Relaxed structures: BaMo on amorphous ZrO2

The learned potential PET-MAD made the oxide and the electrode by melting and quenching. DFT then relaxed the atoms toward forces of 0.1 eV/Å.

A periodic stack of oxide and electrode (Ba16Mo15O84Zr42), relaxed in r2SCAN:
157
Lattice="10.5 0 0 0 10.5 0 0 0 26.3657" pbc="T T T"
O 3.668 3.108 0.038
Zr 8.156 9.181 0.009
Zr 2.064 5.18 0.104
Zr 3.455 8.281 0.134
O 0.497 0.514 0.334
Zr 7.516 2.481 0.258
Zr 1.855 2.071 0.669
O 4.384 6.419 0.659
O 5.709 1.589 0.834
O 8.254 0.589 0.926
O 6.19 4.177 1.041
O 1.985 6.972 1.342
O 6.521 8.967 1.277
O 7.834 6.665 1.404
O 9.335 8.875 1.767
O 2.324 3.989 1.904
O 3.412 1.217 2.011
Zr 4.513 3.319 2.001
Zr 8.662 4.967 2.03
Zr 5.162 10.407 2.012
Zr 9.9 0.447 2.096
O 8.553 2.851 2.089
O 3.887 8.771 2.201
O 0.846 1.915 2.53
O 10.468 5.455 2.634
Zr 0.478 7.686 2.693
Zr 3.855 6.8 3.015
Zr 7.458 8.202 2.963
O 0.936 9.735 3.03
O 4.451 4.903 3.221
O 5.909 6.955 3.163
O 5.805 2.384 3.395
O 6.588 10.058 3.489
Zr 2.284 0.717 3.82
O 7.59 4.684 3.815
Zr 1.228 3.68 3.902
O 8.971 0.784 3.974
Zr 7.859 2.594 4.018
O 1.965 7.286 3.994
O 9.326 7.606 4.012
O 3.073 2.683 4.205
O 4.224 0.236 4.728
O 9.809 3.101 4.789
Zr 6.172 5.837 4.972
O 7.002 8.111 5.081
O 4.23 6.725 5.162
Zr 4.815 2.469 5.293
O 1.655 4.811 5.538
Zr 6.775 10.126 5.546
Zr 10.323 1.129 5.61
O 1.644 0.074 5.749
O 6.869 1.705 5.669
O 5.356 4.255 5.935
Zr 2.238 6.775 5.965
Zr 8.895 7.739 6.022
O 7.74 6.094 6.347
O 8.674 9.807 6.357
O 0.286 7.229 6.534
Zr 3.544 10.227 6.645
O 3.978 1.719 6.998
O 5.524 9.726 7.025
O 2.947 8.327 7.134
Ba 9.834 4.563 7.164
O 10.121 1.923 7.321
Ba 3.193 3.77 8.286
Ba 5.344 7.445 8.48
Ba 8.427 1.064 8.876
Ba 1.014 8.422 8.985
Mo 7.014 4.472 9.86
Mo 1.573 5.559 10.624
Mo 8.947 5.936 10.625
Ba 4.76 1.281 10.656
Mo 10.316 3.819 10.727
Mo 4.44 4.688 11.555
Mo 6.478 6.05 11.597
Mo 3.733 6.937 11.632
Mo 7.926 3.479 11.781
Mo 2.271 3.668 12.045
Mo 0.801 7.29 12.315
Ba 8.083 9.132 12.624
Mo 10.184 5.214 12.799
Mo 2.455 5.92 13.37
Mo 7.813 5.179 13.531
Ba 2.542 9.866 13.598
Ba 10.093 2.38 14.148
Ba 5.656 2.698 14.305
Ba 5.43 7.193 14.788
Ba 10.096 6.868 15.654
Mo 5.129 0.146 16.829
Ba 3.008 3.22 17.082
Mo 6.398 9.429 17.813
Ba 2.921 7.691 18.049
Ba 9.472 1.422 18.243
Ba 7.042 5.575 18.542
O 2.406 5.072 18.766
O 4.696 3.262 19.223
O 7.539 2.854 19.343
Zr 5.899 1.483 19.426
O 7.576 10.488 19.369
O 4.783 6.476 19.783
Zr 0.641 5.37 19.94
O 1.024 7.293 19.996
Zr 3.834 4.764 20.174
O 10.41 3.05 20.397
O 7.46 7.951 20.449
Zr 5.352 8.402 20.533
O 9.137 5.446 20.561
O 0.121 10.254 20.635
O 4.862 10.441 20.636
Zr 8.446 3.431 21.012
Zr 8.598 9.693 20.987
O 2.018 4.866 21.325
O 8.748 1.371 21.51
O 2.473 2.284 21.549
O 6.9 4.877 21.535
O 5.708 2.211 21.638
O 3.506 8.176 21.608
Zr 1.341 8.652 21.681
Zr 0.519 1.488 21.778
Zr 8.004 6.585 21.976
Zr 4 1.02 22.14
O 9.628 8.039 22.073
O 4.293 4.92 22.29
O 5.977 7.466 22.516
O 7.349 9.909 22.541
O 2.009 10.476 22.585
O 1.7 7.016 22.96
O 8.085 3.291 23.096
Zr 5.93 3.757 23.138
Zr 2.444 3.857 23.065
Zr 3.752 6.768 23.138
O 0.52 3.27 23.259
O 10.086 0.643 23.458
Zr 8.116 1.235 23.599
O 4.048 2.647 23.622
O 9.138 5.844 23.558
O 4.764 0.063 23.73
Zr 6.078 8.976 23.99
Zr 0.037 7.386 24.121
O 5.969 5.217 24.537
O 2.874 5.249 24.57
O 6.376 2.34 24.721
Zr 9.731 4.148 24.739
O 4.418 7.851 24.677
Zr 0.988 10.274 24.719
O 7.24 10.381 25
O 9.759 8.934 25.143
O 8.987 2.225 25.236
O 2.495 1.097 25.262
O 7.097 7.725 25.284
Zr 4.556 1.426 25.4
O 1.838 8.55 25.387
O 0.35 5.878 25.536
O 0.844 3.535 26.059
O 8.401 4.501 26.306
Zr 6.289 5.965 26.317
O 4.467 10.029 26.355

A periodic stack of oxide and electrode (Ba16Mo15O84Zr42), relaxed in r2SCAN:
157
Lattice="10.5 0 0 0 10.5 0 0 0 25.9287" pbc="T T T"
O 4.638 2.38 0.008
Zr 3.475 7.222 0.341
Zr 7.027 5.65 0.487
Zr 8.751 9.113 0.531
O 2.608 0.41 0.637
Zr 9.886 3.953 0.591
O 4.717 8.89 0.618
O 8.683 2.177 0.716
O 1.204 2.664 0.746
O 5.021 6.093 0.889
O 1.773 8.2 1.009
Zr 6.551 2.207 1.104
O 7.168 7.765 1.234
O 10.496 10.458 1.264
O 0.853 4.994 1.496
O 9.719 7.696 1.555
O 5.35 0.666 1.74
O 6.214 4.061 1.734
O 8.59 5.099 1.791
O 3.349 3.953 1.906
O 7.906 10.17 1.985
Zr 1.849 9.855 2.209
Zr 5.944 9.252 2.308
Zr 0.858 6.757 2.365
Zr 9.402 1.188 2.588
O 3.108 6.766 2.596
O 9.975 3.111 2.812
Zr 4.88 5.42 2.842
Zr 1.731 3.214 2.872
Zr 8.072 6.958 3.05
O 7.435 1.987 3.103
O 3.61 9.634 3.302
O 1.096 1.03 3.423
Zr 7.69 4.073 3.537
O 5.838 7.614 3.632
O 10.033 6.496 3.836
O 1.252 8.464 3.796
O 5.704 4.009 4.127
O 1.496 4.689 4.171
O 6.069 10.295 4.224
O 3.264 2.467 4.262
O 9.234 0.747 4.611
Zr 3.235 7.61 4.573
Zr 4.064 0.65 4.728
O 7.672 5.776 4.74
O 8.422 8.378 4.737
O 4.052 5.76 4.842
Zr 7.303 1.251 5.168
Zr 10.31 7.791 5.427
Zr 0.617 0.87 5.518
O 7.905 3.216 5.632
Zr 6.541 8.554 5.591
Zr 4.411 3.844 5.681
O 4.397 8.7 5.848
O 5.322 1.844 5.851
O 1.765 7 5.924
O 2.559 0.378 5.97
Zr 1.052 4.782 6.059
O 0.557 2.737 6.265
O 0.225 9.559 6.396
O 9.836 5.925 6.531
Zr 7.69 5.225 6.596
O 7.096 10.239 6.633
O 2.786 4.35 7.001
O 6.91 7.122 7.011
O 5.8 4.409 7.074
Ba 2.611 9.096 7.86
Ba 6.535 1.976 8.407
Ba 1.349 2.583 9.008
Ba 4.351 5.141 9.096
Ba 6.754 8.622 9.207
Mo 4.142 1.269 10.506
Ba 10.047 9.622 11.024
Mo 3.914 9.211 11.52
Mo 5.867 0.202 11.861
Ba 8.223 2.805 12.011
Mo 2.31 0.647 12.096
Ba 1.931 6.402 12.349
Mo 4.216 2.607 12.599
Mo 1.587 2.962 12.722
Ba 5.752 6.346 13.108
Mo 1.389 9.563 13.803
Mo 3.956 9.528 13.894
Mo 5.68 1.26 14.039
Ba 8.367 9.553 14.45
Mo 0.687 1.368 14.462
Mo 3.104 1.242 14.834
Mo 2.72 3.714 14.959
Ba 10.048 4.897 14.979
Mo 4.984 3.203 15.485
Ba 3.969 6.264 16.767
Ba 5.461 9.997 16.925
Mo 1.407 2.79 16.963
Ba 1.583 9.561 17.178
Mo 3.54 2.205 17.486
Ba 7.41 2.937 17.502
Ba 8.642 7.44 18.301
O 0.814 4.02 18.799
O 8.075 5.04 19.088
O 10.47 9.087 19.164
O 2.193 7.325 19.305
O 4.554 9.129 19.328
O 4.322 5.531 19.42
Zr 2.788 4.104 19.486
O 3.67 2.359 19.64
O 6.378 7.285 19.741
O 8.886 2.312 19.863
O 7.936 10.383 19.947
Zr 9.734 4.312 19.975
Zr 3.62 0.418 20.087
Zr 10.061 0.525 20.053
O 6.305 3.333 20.151
Zr 3.886 7.359 20.321
Zr 6.385 5.313 20.421
O 10.141 6.296 20.433
Zr 6.387 9.199 20.542
Zr 0.731 7.973 20.732
O 5.534 0.583 20.894
Zr 7.204 1.775 21.039
O 2.394 9.556 21.01
O 0.888 1.696 21.116
O 2.442 4.17 21.58
O 10.289 9.668 21.577
O 4.854 8.476 21.878
O 9.821 3.894 21.958
O 4.919 5.71 22.009
O 2.421 7.239 21.96
O 7.587 5.347 22.123
O 7.36 8.55 22.216
O 8.298 0.724 22.606
Zr 1.082 2.998 22.625
O 6.89 2.735 22.834
O 10.066 7.526 22.937
Zr 3.032 9.152 22.955
Zr 9.048 9.332 23.131
Zr 2.964 5.634 23.236
Zr 9.561 5.628 23.166
Zr 6.089 4.507 23.489
O 1 5.034 23.485
Zr 5.961 8.143 23.716
O 4.18 4.155 24
O 4.729 9.906 23.972
O 1.715 10.066 24.086
O 3.79 7.497 24.175
Zr 8.092 1.855 24.333
O 2.177 2.293 24.27
O 10.099 2.536 24.427
O 6.37 6.301 24.474
O 7.704 8.659 24.703
O 9.529 10.435 24.842
O 9.121 5.344 25.113
O 7.04 3.676 25.204
Zr 0.867 0.951 25.321
O 6.693 0.851 25.374
O 2.655 5.559 25.397
Zr 4.526 0.354 25.755
Zr 3.047 3.564 25.791
